Relaxed crystal structures

Pt5SbP (P4/mmm), relaxed in r2SCAN:
{"group": "P4/mmm", "cell": {"a": 3.944, "c": 7.279}, "sites": [["Pt", "1a", 0, 0, 0], ["Pt", "4i", 0, 0.5, 0.3037], ["Sb", "1c", 0.5, 0.5, 0], ["P", "1b", 0, 0, 0.5]]}

Pt6P (P4/mmm), relaxed in r2SCAN:
{"group": "P4/mmm", "cell": {"a": 3.899, "c": 7.052}, "sites": [["Pt", "1a", 0, 0, 0], ["Pt", "4i", 0, 0.5, 0.2975], ["Pt", "1c", 0.5, 0.5, 0], ["P", "1b", 0, 0, 0.5]]}

Pt5PbP (P4/mmm), relaxed in r2SCAN:
{"group": "P4/mmm", "cell": {"a": 3.974, "c": 7.295}, "sites": [["Pt", "1a", 0, 0, 0], ["Pt", "4i", 0, 0.5, 0.3076], ["Pb", "1c", 0.5, 0.5, 0], ["P", "1b", 0, 0, 0.5]]}

PdPt4SnP (P4/mmm), relaxed in r2SCAN:
{"group": "P4/mmm", "cell": {"a": 3.952, "c": 7.076}, "sites": [["Pd", "1a", 0, 0, 0], ["Pt", "4i", 0, 0.5, 0.2979], ["Sn", "1c", 0.5, 0.5, 0], ["P", "1b", 0, 0, 0.5]]}

Pt4AuInP (P4/mmm), relaxed in r2SCAN:
{"group": "P4/mmm", "cell": {"a": 3.989, "c": 7.102}, "sites": [["Au", "1a", 0, 0, 0], ["Pt", "4i", 0, 0.5, 0.3004], ["In", "1c", 0.5, 0.5, 0], ["P", "1b", 0, 0, 0.5]]}

RhPt4SnP (P4/mmm), relaxed in r2SCAN:
{"group": "P4/mmm", "cell": {"a": 3.933, "c": 7.044}, "sites": [["Rh", "1a", 0, 0, 0], ["Pt", "4i", 0, 0.5, 0.2965], ["Sn", "1c", 0.5, 0.5, 0], ["P", "1b", 0, 0, 0.5]]}
